Relaxed structures: In0.25Ga0.75As0.5625P0.4375/In0.25Al0.125Ga0.625As on In0.125Al0.875As(001)

Each layer is strained to the substrate's lattice, and an alloy is one quasirandom cell.

Bulk In0.25Ga0.75As0.5625P0.4375, strained in its (001) plane (9 As, 12 Ga, 4 In and 7 P atoms), relaxed in r2SCAN+rVV10:
32
Lattice="8.0865 0 0 0 8.0865 0 0 0 11.2321" pbc="T T T"
Ga 4.051 4.109 0.627
Ga 8.084 4.062 0.586
In 0.022 8.07 0.627
In 4.02 8.018 0.681
As 1.998 4.149 1.977
As 6.097 4.062 2.056
P 2.001 7.969 2.171
As 6.083 8.081 2.259
In 2.002 2.028 3.475
Ga 6.093 2.077 3.546
Ga 1.953 6.052 3.522
Ga 6.137 6.02 3.581
As 4.022 5.968 4.864
As 8.025 2.024 5.043
As 4.115 2.12 4.952
P 0.025 6.055 4.956
Ga 0.042 4.108 6.342
Ga 3.998 4.066 6.38
Ga 0.029 8.016 6.372
In 4.011 8.066 6.403
P 2.006 4.057 7.702
As 6.076 4.074 7.71
P 1.913 8.072 7.83
As 6.167 8.063 7.851
Ga 1.954 2.07 9.061
Ga 6.13 2.072 9.133
Ga 1.998 6.015 9.096
Ga 6.077 6.019 9.176
As 4.026 2.101 10.438
P 0.003 5.964 10.432
P 4.033 5.979 10.408
P 0.018 2.123 10.457

A superlattice of the two layers (4 Al, 39 As, 30 Ga, 14 In and 9 P atoms), relaxed in r2SCAN:
96
Lattice="8.0865 0 0 0 8.0865 0 0 0 34.2625" pbc="T T T"
Ga 4.052 4.1 0.722
Ga 8.082 4.09 0.66
In 0.021 8.038 0.681
In 4.022 8.022 0.714
As 1.993 4.181 2.045
As 6.101 4.066 2.121
P 2.008 7.95 2.21
As 6.079 8.082 2.299
In 1.998 2.025 3.491
Ga 6.099 2.076 3.589
Ga 6.133 6.027 3.627
Ga 1.959 6.064 3.589
As 4.028 5.971 4.912
As 4.109 2.124 4.972
P 0.021 6.06 4.992
As 8.032 2.022 5.069
Ga 0.042 4.108 6.361
Ga 3.997 4.063 6.406
Ga 0.029 8.018 6.391
In 4.012 8.075 6.424
P 2.003 4.058 7.714
As 6.078 4.071 7.723
P 1.909 8.073 7.836
As 6.17 8.065 7.858
Ga 1.948 2.065 9.056
Ga 6.133 2.067 9.132
Ga 1.993 6.021 9.095
Ga 6.082 6.022 9.175
As 4.022 2.088 10.412
P 0.005 5.969 10.434
P 4.031 5.989 10.387
P 0.018 2.117 10.451
Ga 4.046 4.104 11.798
Ga 8.083 4.055 11.799
In 4.017 8.02 11.901
In 0.022 8.074 11.86
As 2.018 4.128 13.156
As 6.068 4.057 13.225
P 2.005 7.977 13.399
As 6.077 8.083 13.476
In 2.032 2.043 14.7
Ga 6.061 2.099 14.73
Ga 1.967 6.021 14.688
Ga 6.113 5.994 14.754
As 4.011 5.947 16.06
P 0.024 5.954 16.059
As 4.133 2.132 16.212
As 8.002 2.122 16.186
Ga 0.01 4.125 17.554
Al 4.028 4.093 17.632
In 0.005 8 17.563
In 4.035 8.034 17.605
As 1.987 4.056 19.028
As 6.092 4.181 18.954
As 6.077 7.963 19.16
As 2.005 8.083 19.216
Al 1.984 2.072 20.508
In 6.103 2.084 20.489
Ga 1.999 6.019 20.526
Ga 6.092 6.008 20.558
As 3.951 2.133 21.923
As 4.039 5.958 21.885
As 0.091 2.029 22.042
As 0.009 6.05 21.983
Ga 0.016 4.052 23.401
Ga 4.028 4.053 23.388
Ga 0.016 8.073 23.411
In 4.032 8.08 23.383
As 6.065 4.043 24.766
As 2.023 4.056 24.789
As 6.155 0.002 24.886
As 1.935 8.082 24.908
Ga 2.005 2.068 26.221
Ga 6.086 2.065 26.221
Ga 2.006 6.026 26.219
Ga 6.086 6.024 26.218
As 0.005 2.119 27.633
As 4.042 2.104 27.589
As 0.015 5.968 27.618
As 4.034 5.984 27.571
Ga 0.021 4.052 29.106
Al 4.026 4.055 29.052
In 0.033 8.078 29.13
In 4.016 8.076 29.107
As 6.051 4.109 30.428
As 2.041 4.03 30.521
As 6.058 8.004 30.669
As 2.035 0.011 30.783
Ga 2.03 5.987 32.024
Ga 6.062 5.985 31.982
Al 2.035 2.097 32.062
In 6.048 2.087 32.065
As 4.068 5.949 33.402
As 8.067 5.959 33.375
As 0.099 2.123 33.522
As 3.941 2.127 33.574
